Relaxed structures from a DFT study of an N vacancy near the interface of SiO2 on GaN(1-100)

They can include metastable forms and reference structures, such as a clean host or a free molecule. Learned potentials proposed many of the starting structures, and made any amorphous part.

A periodic cell (Ga80H4N79O70Si35, charge +2, net moment 1 μB), relaxed in r2SCAN:
268
Lattice="12.7344 0 0 0 10.3688 0 -0.7418 0.9081 25.2844" pbc="T T T"
N 10.899 4.738 0.416
Ga 10.925 2.781 0.594
N 4.593 4.768 0.609
Ga 10.934 7.968 0.622
Ga 1.375 8.066 0.591
N 10.826 9.929 0.618
N 1.449 10.083 0.587
Ga 1.348 2.847 0.727
Ga 4.538 2.82 0.694
N 7.715 4.606 0.688
N 1.386 4.779 0.675
Ga 7.743 8.008 0.656
Ga 4.536 7.969 0.811
N 4.587 9.976 0.847
Ga 7.765 2.734 0.921
N 7.671 10.009 0.876
Ga 12.489 0.258 1.515
Ga 9.353 5.389 1.541
Ga 12.472 5.464 1.484
N 2.987 2.219 1.644
N 12.486 2.205 1.603
Ga 6.177 5.41 1.648
Ga 2.956 5.471 1.596
N 9.332 7.337 1.594
N 12.541 7.414 1.579
Ga 9.345 0.205 1.719
Ga 2.926 0.269 1.724
N 9.375 2.152 1.685
N 2.905 7.418 1.667
N 6.166 7.358 1.666
Ga 6.147 0.17 1.859
O 6.083 2.184 1.857
N 12.497 4.799 3.344
Ga 12.494 2.841 3.442
N 2.966 4.806 3.419
N 9.343 4.779 3.397
Ga 12.521 8.016 3.43
N 12.513 9.979 3.368
Ga 9.365 2.832 3.512
Ga 2.961 2.863 3.507
N 6.147 4.781 3.47
Ga 2.928 8.014 3.513
Ga 6.153 7.976 3.535
Ga 9.344 7.971 3.46
N 9.335 9.931 3.507
N 2.949 9.974 3.501
N 6.133 9.945 3.614
Ga 6.134 2.87 3.686
Ga 1.339 5.431 4.35
Ga 1.331 0.247 4.389
Ga 10.949 0.222 4.39
N 1.356 2.205 4.359
N 4.526 2.189 4.433
N 7.761 2.179 4.411
N 10.938 2.181 4.397
Ga 4.534 5.438 4.407
Ga 7.773 5.42 4.394
Ga 10.939 5.425 4.356
N 1.345 7.38 4.405
N 4.534 7.38 4.412
N 7.757 7.361 4.406
N 10.944 7.372 4.374
Ga 4.515 0.233 4.479
Ga 7.771 0.217 4.468
Ga 1.355 2.831 6.225
Ga 10.928 2.826 6.243
N 1.357 4.784 6.181
N 4.553 4.783 6.223
N 7.754 4.774 6.214
N 10.928 4.78 6.188
Ga 10.946 8.002 6.24
N 1.357 9.967 6.208
N 10.94 9.956 6.213
Ga 4.539 2.833 6.289
Ga 7.762 2.824 6.28
Ga 1.36 8.011 6.26
Ga 4.538 8.005 6.28
Ga 7.752 7.999 6.269
N 4.535 9.956 6.271
N 7.75 9.952 6.267
N 2.941 2.183 7.134
N 6.154 2.184 7.146
N 12.51 2.182 7.139
Ga 2.942 5.423 7.145
N 9.357 7.362 7.148
N 9.345 2.18 7.169
Ga 6.159 5.416 7.158
Ga 9.35 5.412 7.161
Ga 12.509 5.418 7.153
N -0.21 7.369 7.193
N 2.944 7.374 7.191
N 6.142 7.365 7.158
Ga 2.934 10.597 7.176
Ga 6.142 10.595 7.173
Ga 9.356 10.593 7.168
Ga 12.516 10.595 7.167
Ga -0.232 2.822 8.984
Ga 2.952 2.823 8.975
Ga 6.16 2.826 8.998
Ga 9.335 2.821 9.028
N -0.227 4.778 8.98
N 2.949 4.779 8.961
N 6.165 4.778 8.982
N 9.346 4.769 8.987
Ga 6.136 8.001 9.016
Ga 9.365 8.001 8.996
N -0.213 9.951 8.984
N 2.947 9.955 8.988
N 6.138 9.95 8.979
N 9.346 9.956 8.984
Ga -0.187 8.003 9.065
Ga 2.948 8.01 9.068
N 1.361 2.161 9.851
N 4.559 2.169 9.855
N 7.733 2.195 9.944
N 10.926 2.184 9.931
Ga 1.362 5.44 9.912
Ga 4.552 5.425 9.88
Ga 7.763 5.391 9.943
N 7.758 7.342 9.855
N 10.946 7.351 9.945
Ga 1.37 10.565 9.944
Ga 4.543 10.578 9.915
Ga 7.731 10.608 9.883
Ga 10.939 10.593 9.917
Ga 10.924 5.397 9.954
N 4.544 7.374 9.973
N 1.392 7.384 10.072
Ga 1.371 2.852 11.639
Ga 4.547 2.828 11.666
N 1.356 4.815 11.712
N 4.557 4.785 11.674
Ga 7.77 8.016 11.651
N 4.527 9.942 11.725
N 10.942 9.935 11.723
N 7.717 9.961 11.672
Ga 7.707 2.817 11.82
Ga 10.936 2.832 11.78
N 7.783 4.759 11.794
N 10.903 4.778 11.795
Ga 10.953 7.986 11.778
N 1.379 9.915 11.758
Ga 4.57 8.008 11.852
Ga 1.407 7.997 12.027
N 2.944 2.205 12.513
N -0.17 2.129 12.605
N 9.332 2.13 12.639
N 6.245 7.316 12.608
N 9.318 7.401 12.649
Ga 9.321 10.565 12.601
N 6.085 2.123 12.717
Ga 2.978 5.397 12.657
Ga 6.142 5.362 12.656
Ga -0.209 10.53 12.699
Ga 6.129 10.529 12.671
Ga 2.955 10.596 12.724
Ga -0.218 5.352 12.754
Ga 9.342 5.421 12.814
N -0.247 7.304 12.906
N 3.094 7.356 13.103
H 9.363 2.407 13.623
Si 0.03 2.741 14.241
Si 2.888 2.842 14.161
O 2.878 4.429 14.153
O 5.986 4.392 14.182
O 6.089 9.52 14.19
O 9.158 9.755 14.193
H 2.884 10.249 14.197
Si 5.75 2.82 14.328
O -0.19 4.323 14.252
Si 6.37 7.948 14.26
Si 9.216 8.159 14.262
O -0.23 9.598 14.27
Si 12.148 8.057 14.518
O 9.499 4.999 14.581
O 1.501 2.273 14.774
O 4.267 2.33 14.815
O 5.203 7.063 14.945
Si 3.627 7.473 14.888
O 7.827 7.574 14.89
O 10.605 7.73 14.944
O 11.641 1.906 15.048
O 6.668 2.134 15.431
O 3.676 8.9 15.705
O 2.841 6.431 15.833
O 0.176 7.365 15.753
Si 9.394 4.69 16.158
O 7.933 4.11 16.496
Si 11.384 2.264 16.6
O 10.432 3.54 16.628
Si 7.273 2.693 16.814
O 8.225 1.456 17.158
O 9.621 5.873 17.236
O 0.07 2.63 17.266
Si 3.911 9.127 17.31
O 10.768 1.011 17.409
Si 0.118 7.561 17.372
Si 2.79 6.38 17.461
O 0.451 9.129 17.592
O 2.833 10.264 17.733
O 1.251 6.542 17.934
O 3.64 7.665 17.983
O 5.319 9.585 18.002
O 6.296 2.982 18.06
O 3.431 5.044 18.106
Si 9.357 1.077 18.198
O 11.493 7.299 18.181
Si 1.463 9.939 18.534
Si 10.133 6.544 18.604
Si 0.457 2.443 18.82
O 9.039 10.037 18.845
O 0.813 0.903 19.136
O 1.691 3.38 19.124
O 8.952 7.508 19.137
O 9.418 2.26 19.312
Si 3.12 4.017 19.323
Si 5.789 2.564 19.521
O 4.206 2.845 19.486
Si 5.665 9.85 19.585
O 1.855 8.934 19.731
O 6.103 1.018 19.811
O 11.975 2.928 19.753
Si 8.563 8.889 19.847
O 10.47 5.613 19.921
O 6.95 8.968 20.074
Si 10.603 2.413 20.403
O 4.337 9.618 20.518
O 3.076 4.779 20.746
O 6.483 3.388 20.755
Si 2.96 8.838 20.884
O 10.878 0.932 20.965
O 8.196 5.375 21.15
O 3.394 7.326 21.154
O 9.434 9.074 21.231
Si 9.797 5.098 21.3
O 5.499 5.769 21.254
O 10.106 3.515 21.477
Si 6.751 4.772 21.527
Si 3.902 5.879 21.536
O 12.078 9.053 21.799
Si 10.699 9.931 21.782
O 2.117 9.347 22.177
O 10.354 5.78 22.708
Si 0.611 9.375 22.78
O 3.537 5.646 23.132
O 0.323 10.959 23.134
O 6.812 4.652 23.175
O 10.448 10.456 23.302
O 8.151 0.959 23.822
O 5.341 11.085 23.84
O 2.619 1.347 23.858
O 8.283 6.674 23.984
Si 9.898 6.499 24.084
O 5.647 6.807 24.113
O 0.596 8.498 24.137
Si 6.935 5.864 24.226
Si 9.734 1.122 24.267
Si 1.002 1.431 24.284
Si 4.059 6.566 24.338
O 10.103 2.678 24.36
O 0.628 2.972 24.38
O 10.482 7.952 24.355
H 7.012 8.826 24.416
Si 6.762 1.222 24.549
O 3.469 8.037 24.512
Si 4.006 1.229 24.58
O 6.394 2.768 24.769
H 0.673 5.998 24.984

A periodic cell (Ga80H4N79O70Si35, charge -1), relaxed in r2SCAN:
268
Lattice="12.7344 0 0 0 10.3688 0 -0.7418 0.9081 25.2844" pbc="T T T"
N 10.901 4.737 0.387
Ga 7.767 2.559 0.634
Ga 10.946 2.781 0.606
N 4.58 4.889 0.628
Ga 7.754 8.046 0.632
Ga 10.932 7.962 0.619
Ga 1.391 8.079 0.603
N 10.857 9.93 0.609
N 1.485 10.072 0.575
Ga 1.394 2.835 0.685
N 7.704 4.522 0.66
N 1.402 4.783 0.653
Ga 4.513 2.971 0.802
Ga 4.56 8.079 0.783
N 4.639 10.065 0.79
N 7.715 10.022 0.898
Ga 12.532 0.263 1.497
Ga 9.332 5.356 1.525
Ga 12.484 5.457 1.469
N 12.529 2.212 1.579
Ga 6.2 5.434 1.64
Ga 2.957 5.523 1.603
N 9.333 7.321 1.575
N 6.185 7.39 1.642
N 12.546 7.411 1.56
N 2.931 7.462 1.646
Ga 9.383 0.225 1.736
Ga 2.988 0.301 1.695
N 9.395 2.167 1.654
N 2.985 2.255 1.682
Ga 6.154 0.203 1.849
O 6.107 2.203 1.818
N 12.508 4.801 3.332
Ga 12.514 2.842 3.424
N 2.971 4.827 3.421
N 9.35 4.78 3.387
Ga 9.352 7.966 3.439
Ga 12.529 8.021 3.415
N 12.533 9.983 3.357
Ga 9.363 2.833 3.467
Ga 2.96 2.877 3.514
N 6.158 4.795 3.461
Ga 2.946 8.038 3.497
Ga 6.168 7.99 3.511
N 9.361 9.926 3.514
N 2.972 9.994 3.486
Ga 6.166 2.873 3.631
N 6.15 9.954 3.608
Ga 1.348 5.441 4.341
Ga 10.946 5.423 4.335
Ga 10.97 0.23 4.379
Ga 1.353 0.256 4.371
N 1.36 2.212 4.374
N 4.551 2.206 4.422
N 7.778 2.181 4.405
N 10.947 2.187 4.378
Ga 4.547 5.448 4.394
Ga 7.78 5.423 4.381
N 1.358 7.392 4.394
N 4.549 7.392 4.403
N 7.768 7.366 4.4
N 10.954 7.372 4.364
Ga 7.786 0.223 4.453
Ga 4.535 0.251 4.463
Ga 1.361 2.839 6.219
Ga 10.934 2.83 6.218
N 1.364 4.793 6.185
N 4.561 4.794 6.224
N 7.762 4.781 6.215
N 10.935 4.785 6.184
Ga 1.37 8.019 6.244
Ga 10.954 8.007 6.221
N 1.369 9.974 6.205
N 10.952 9.961 6.213
Ga 4.556 2.842 6.265
Ga 7.772 2.829 6.256
Ga 4.549 8.015 6.261
Ga 7.76 8.005 6.251
N 4.547 9.967 6.268
N 7.761 9.958 6.267
N 2.955 2.192 7.133
N 6.167 2.191 7.149
N 12.513 2.189 7.142
Ga 2.951 5.432 7.133
Ga 6.166 5.424 7.144
Ga 9.357 5.417 7.145
Ga 12.515 5.425 7.14
N 9.366 7.369 7.147
N 9.355 2.187 7.168
N -0.202 7.377 7.191
N 2.955 7.383 7.191
N 6.151 7.374 7.159
Ga -0.208 10.603 7.153
Ga 2.946 10.606 7.161
Ga 6.153 10.603 7.16
Ga 9.366 10.601 7.155
Ga -0.23 2.831 8.971
Ga 2.96 2.832 8.959
Ga 6.166 2.835 8.984
Ga 9.34 2.828 9.012
N -0.225 4.786 8.984
N 2.953 4.788 8.967
N 6.169 4.787 8.986
N 9.35 4.778 8.991
Ga -0.182 8.01 9.047
Ga 6.141 8.009 9.001
Ga 9.368 8.01 8.981
N -0.208 9.959 8.987
N 2.954 9.963 8.99
N 6.144 9.96 8.982
N 9.35 9.965 8.988
Ga 2.953 8.017 9.053
N 1.366 2.169 9.85
N 4.565 2.177 9.859
N 10.929 2.192 9.936
Ga 1.365 5.45 9.899
Ga 4.556 5.436 9.869
Ga 7.766 5.4 9.929
Ga 10.927 5.407 9.943
N 7.763 7.352 9.861
N 10.95 7.36 9.948
Ga 1.375 10.573 9.931
Ga 4.548 10.587 9.904
Ga 7.736 10.618 9.872
Ga 10.943 10.602 9.905
N 7.739 2.205 9.95
N 4.549 7.385 9.981
N 1.397 7.392 10.077
Ga 1.37 2.863 11.624
Ga 7.769 8.027 11.644
Ga 4.548 2.84 11.654
N 1.353 4.825 11.714
N 4.559 4.797 11.678
N 10.944 9.946 11.727
N 4.529 9.954 11.73
N 7.717 9.973 11.678
Ga 7.709 2.829 11.808
Ga 10.935 2.842 11.768
N 7.783 4.772 11.8
N 10.902 4.79 11.802
Ga 4.568 8.017 11.844
Ga 10.953 7.997 11.766
N 1.381 9.926 11.762
Ga 1.408 8.003 12.006
N 2.944 2.222 12.516
N -0.169 2.138 12.611
N 9.332 2.143 12.644
Ga 2.976 5.41 12.643
Ga 6.142 5.373 12.649
N 6.247 7.33 12.622
Ga 9.321 10.579 12.591
N 6.084 2.136 12.727
Ga -0.219 5.361 12.745
N 9.318 7.416 12.658
Ga -0.207 10.535 12.692
Ga 6.129 10.54 12.666
Ga 2.956 10.608 12.715
Ga 9.34 5.434 12.803
N -0.25 7.314 12.914
N 3.104 7.36 13.128
H 9.363 2.422 13.627
Si 0.028 2.755 14.235
Si 2.883 2.86 14.153
O 2.871 4.447 14.151
O 5.984 4.41 14.191
O 6.091 9.538 14.202
O 9.166 9.775 14.197
H 2.887 10.288 14.196
Si 5.743 2.837 14.322
O -0.202 4.336 14.259
Si 6.373 7.965 14.264
Si 9.218 8.178 14.259
O -0.23 9.608 14.281
Si 12.146 8.066 14.511
O 9.47 5.012 14.586
O 1.498 2.297 14.785
O 4.26 2.357 14.825
Si 3.631 7.463 14.886
O 7.831 7.601 14.905
O 5.216 7.086 14.978
O 10.601 7.749 14.958
O 11.641 1.918 15.052
O 6.653 2.151 15.439
O 3.652 8.899 15.697
O 0.163 7.364 15.758
O 2.86 6.423 15.857
Si 9.369 4.7 16.154
O 7.91 4.128 16.523
Si 11.366 2.277 16.595
O 10.398 3.54 16.626
Si 7.255 2.704 16.82
O 8.217 1.471 17.154
O 9.612 5.879 17.235
O 0.041 2.664 17.273
Si 3.888 9.14 17.292
O 10.757 1.019 17.407
Si 0.098 7.564 17.372
Si 2.787 6.394 17.481
O 0.405 9.142 17.582
O 2.8 10.277 17.698
O 1.243 6.561 17.939
O 3.627 7.688 17.986
O 5.291 9.602 17.988
O 6.281 2.973 18.071
Si 9.344 1.078 18.195
O 3.42 5.074 18.169
O 11.485 7.278 18.201
Si 1.436 9.951 18.508
Si 10.113 6.533 18.614
Si 0.434 2.462 18.822
O 9.011 10.03 18.819
O 0.799 0.921 19.111
O 1.664 3.406 19.123
O 8.934 7.507 19.133
O 9.403 2.25 19.316
Si 3.102 4.015 19.359
Si 5.757 2.544 19.525
O 4.173 2.82 19.456
Si 5.627 9.834 19.581
O 1.829 8.942 19.688
O 6.071 0.998 19.804
O 11.953 2.929 19.76
Si 8.54 8.89 19.84
O 10.412 5.584 19.92
O 6.923 8.953 20.047
Si 10.588 2.392 20.415
O 4.297 9.596 20.501
O 6.444 3.348 20.764
O 3.073 4.706 20.811
Si 2.925 8.779 20.846
O 10.877 0.901 20.93
O 3.398 7.258 20.966
O 8.154 5.311 21.196
O 9.404 9.082 21.215
Si 9.765 5.075 21.324
O 5.473 5.711 21.32
O 10.087 3.49 21.483
Si 6.712 4.701 21.591
Si 3.868 5.866 21.565
O 12.039 9.015 21.797
Si 10.68 9.918 21.791
O 2.06 9.189 22.141
O 10.362 5.78 22.685
Si 0.578 9.323 22.792
O 3.429 5.786 23.132
O 0.314 10.912 23.12
O 6.77 4.512 23.232
O 10.419 10.468 23.281
O 2.661 1.018 23.804
O 8.198 1.102 23.848
O 5.496 0.951 23.877
O 8.26 6.574 23.899
O 5.64 6.745 24.044
Si 9.876 6.482 24.08
O 0.559 8.455 24.146
Si 6.912 5.799 24.241
Si 9.783 1.157 24.285
Si 1.108 1.345 24.252
O 10.248 2.688 24.346
O 10.404 7.961 24.316
O 0.81 2.91 24.352
Si 4.048 6.637 24.353
H 7.041 8.794 24.397
Si 4.049 1.409 24.498
O 3.547 8.142 24.473
O 4.154 3.008 24.58
Si 6.856 1.451 24.662
H 0.693 6.031 24.971

A periodic cell (Ga80H4N79O70Si35, charge -2, net moment 1 μB), relaxed in r2SCAN:
268
Lattice="12.7344 0 0 0 10.3688 0 -0.7418 0.9081 25.2844" pbc="T T T"
N 10.893 4.751 0.367
Ga 7.764 2.573 0.625
Ga 10.939 2.796 0.596
N 1.399 4.797 0.645
N 4.58 4.909 0.638
Ga 10.925 7.975 0.609
Ga 1.386 8.092 0.605
Ga 7.744 8.061 0.62
N 10.851 9.945 0.602
N 1.484 10.085 0.564
Ga 1.39 2.848 0.674
N 7.699 4.537 0.651
Ga 4.513 2.989 0.804
Ga 4.556 8.099 0.787
N 4.638 10.084 0.782
N 7.71 10.036 0.885
Ga 12.528 0.276 1.49
Ga 9.326 5.37 1.517
Ga 12.477 5.469 1.46
N 12.537 7.424 1.55
N 9.389 2.181 1.645
N 12.523 2.225 1.567
Ga 2.951 5.537 1.605
Ga 6.2 5.45 1.646
N 9.322 7.336 1.558
N 6.182 7.407 1.637
N 2.927 7.476 1.641
Ga 9.375 0.239 1.728
Ga 2.985 0.316 1.689
N 2.979 2.27 1.672
Ga 6.152 0.22 1.843
O 6.11 2.218 1.811
N 12.499 4.813 3.323
N 12.524 9.995 3.347
Ga 12.506 2.854 3.415
N 2.964 4.838 3.418
N 9.335 4.792 3.377
Ga 9.333 7.979 3.422
Ga 12.518 8.032 3.405
Ga 9.35 2.846 3.459
Ga 2.953 2.889 3.508
N 6.151 4.807 3.461
Ga 6.16 8.003 3.507
Ga 2.941 8.051 3.493
N 9.346 9.938 3.502
N 2.967 10.007 3.477
Ga 6.158 2.885 3.628
N 6.143 9.966 3.6
Ga 10.932 5.434 4.323
Ga 1.339 5.453 4.336
N 10.933 7.383 4.335
Ga 10.956 0.244 4.364
Ga 1.346 0.268 4.362
N 1.352 2.223 4.363
N 4.544 2.217 4.416
N 7.769 2.193 4.402
N 10.936 2.2 4.365
Ga 7.769 5.435 4.382
Ga 4.54 5.459 4.394
N 1.35 7.403 4.376
N 4.544 7.402 4.395
N 7.757 7.378 4.396
Ga 7.774 0.235 4.451
Ga 4.529 0.262 4.459
Ga 10.917 2.842 6.207
Ga 1.354 2.851 6.211
N 1.354 4.804 6.176
N 4.553 4.801 6.22
N 7.744 4.791 6.213
N 10.913 4.794 6.169
Ga 1.361 8.026 6.229
Ga 10.919 8.019 6.186
N 1.361 9.983 6.192
N 10.929 9.974 6.192
Ga 7.755 2.839 6.257
Ga 4.547 2.851 6.263
Ga 4.544 8.024 6.256
Ga 7.739 8.015 6.252
N 4.541 9.976 6.26
N 7.743 9.968 6.262
N 2.945 2.198 7.123
N 12.499 2.201 7.118
Ga 2.943 5.442 7.131
Ga 9.34 5.428 7.142
Ga 12.496 5.434 7.121
N 9.345 7.38 7.138
N 12.493 7.383 7.113
Ga 9.348 10.61 7.148
Ga 12.51 10.618 7.123
N 6.154 2.199 7.152
N 9.34 2.197 7.162
Ga 6.151 5.433 7.155
N 2.953 7.392 7.165
N 6.138 7.383 7.168
Ga 2.94 10.611 7.157
Ga 6.139 10.609 7.169
N -0.232 9.976 8.942
Ga -0.246 2.84 8.952
Ga 2.955 2.838 8.955
Ga 6.146 2.839 8.994
Ga 9.32 2.837 9.009
N -0.25 4.786 8.957
N 2.949 4.79 8.955
N 6.152 4.791 8.991
N 9.327 4.786 8.984
Ga -0.236 8.024 8.955
Ga 2.947 8.014 9.042
Ga 6.117 8.009 9.029
Ga 9.339 8.017 8.979
N 2.951 9.966 8.978
N 6.131 9.963 8.988
N 9.33 9.973 8.976
N 1.351 2.184 9.823
N 4.55 2.17 9.865
N 10.914 2.2 9.915
Ga 4.536 5.442 9.894
Ga 7.746 5.405 9.94
Ga 10.913 5.416 9.926
Ga 1.349 5.454 9.872
N 1.316 7.384 9.872
N 7.747 7.359 9.879
N 10.928 7.368 9.909
Ga 1.357 10.589 9.893
Ga 4.534 10.572 9.93
Ga 7.722 10.62 9.881
Ga 10.934 10.611 9.881
N 7.724 2.209 9.953
N 4.537 7.388 10.008
Ga 1.367 2.868 11.608
Ga 4.527 2.841 11.664
Ga 10.928 2.852 11.749
N 1.361 4.827 11.687
N 4.549 4.788 11.691
Ga 7.772 8.025 11.675
Ga 10.977 8 11.732
N 1.355 9.948 11.697
N 7.72 9.975 11.684
N 10.945 9.95 11.69
Ga 7.692 2.837 11.817
N 7.769 4.778 11.807
N 10.895 4.797 11.782
Ga 1.456 7.977 11.813
N 4.532 9.938 11.755
Ga 4.514 7.987 11.951
N 2.923 2.191 12.507
N -0.187 2.139 12.587
N 9.328 2.15 12.627
N 9.358 7.424 12.648
Ga 9.335 10.586 12.567
N 6.073 2.134 12.738
Ga -0.204 5.371 12.711
Ga 6.123 5.391 12.672
Ga 2.973 5.478 12.697
N 6.293 7.335 12.7
Ga -0.202 10.529 12.655
Ga 6.126 10.53 12.684
Ga 2.924 10.563 12.706
Ga 9.339 5.444 12.795
N -0.237 7.318 12.846
N 3.449 7.212 13.409
H 9.37 2.424 13.61
Si 2.84 2.837 14.137
O 2.773 4.415 14.139
Si 0.004 2.753 14.209
O -0.235 4.334 14.228
O 5.943 4.411 14.207
Si 9.336 8.197 14.247
O -0.182 9.609 14.248
O 6.187 9.556 14.235
O 9.303 9.795 14.183
H 2.859 10.216 14.187
Si 5.709 2.837 14.327
Si 6.499 7.985 14.338
Si 12.242 8.052 14.453
O 9.399 4.98 14.578
O 1.458 2.26 14.771
O 4.223 2.353 14.818
O 7.979 7.651 14.94
O 10.708 7.728 14.942
O 11.612 1.928 15.039
Si 3.894 7.338 15.065
O 5.503 7.125 15.265
O 6.604 2.154 15.462
O 0.29 7.343 15.694
O 3.742 8.815 15.807
O 3.149 6.271 16.036
Si 9.314 4.691 16.149
Si 11.344 2.291 16.577
O 10.35 3.533 16.618
O 7.862 4.125 16.571
Si 7.221 2.688 16.84
O 8.218 1.472 17.142
O 9.58 5.878 17.217
O 0.009 2.706 17.266
Si 0.182 7.508 17.311
O 10.758 1.025 17.403
Si 3.94 9.116 17.379
Si 2.901 6.359 17.622
O 0.459 9.087 17.563
O 2.843 10.261 17.749
O 1.317 6.521 17.927
O 6.256 2.887 18.116
O 11.553 7.188 18.113
O 3.664 7.697 18.143
O 5.338 9.602 18.066
Si 9.345 1.097 18.188
O 3.507 5.078 18.399
Si 1.449 9.93 18.502
Si 10.151 6.527 18.567
Si 0.427 2.454 18.799
O 8.992 10.074 18.853
O 0.763 0.901 19.049
O 1.687 3.361 19.105
O 9.02 7.551 19.096
O 9.418 2.28 19.299
Si 3.109 3.939 19.475
Si 5.761 2.483 19.587
O 4.171 2.736 19.555
O 1.813 8.963 19.726
Si 5.66 9.783 19.661
O 11.975 2.931 19.774
Si 8.578 8.893 19.848
O 6.082 0.95 19.927
O 10.409 5.588 19.894
O 6.966 8.903 20.095
Si 10.593 2.41 20.408
O 4.33 9.48 20.565
O 6.461 3.335 20.785
O 10.87 0.917 20.93
O 3.287 7.158 20.95
Si 2.916 8.715 20.861
O 3.034 4.57 20.957
O 8.134 5.332 21.17
O 9.437 9.077 21.224
Si 9.749 5.095 21.298
O 5.423 5.677 21.325
O 10.079 3.511 21.468
Si 6.699 4.706 21.588
Si 3.817 5.806 21.604
O 12.057 9.027 21.791
Si 10.7 9.932 21.795
O 2.079 9.146 22.169
O 10.343 5.806 22.658
Si 0.591 9.317 22.797
O 0.335 10.911 23.106
O 6.778 4.528 23.227
O 3.402 5.792 23.175
O 10.437 10.486 23.282
O 2.666 1.038 23.793
O 8.197 1.104 23.836
O 5.494 0.971 23.864
O 8.25 6.598 23.885
O 5.631 6.753 24.028
Si 9.866 6.5 24.064
Si 1.111 1.355 24.244
Si 6.907 5.816 24.235
O 0.546 8.456 24.153
Si 9.78 1.17 24.279
O 10.238 2.703 24.334
O 0.801 2.918 24.339
O 10.395 7.979 24.3
Si 4.045 6.657 24.369
H 7.015 8.81 24.384
Si 4.051 1.429 24.493
O 3.552 8.165 24.473
O 4.155 3.029 24.576
Si 6.856 1.466 24.651
H 0.693 6.05 24.965
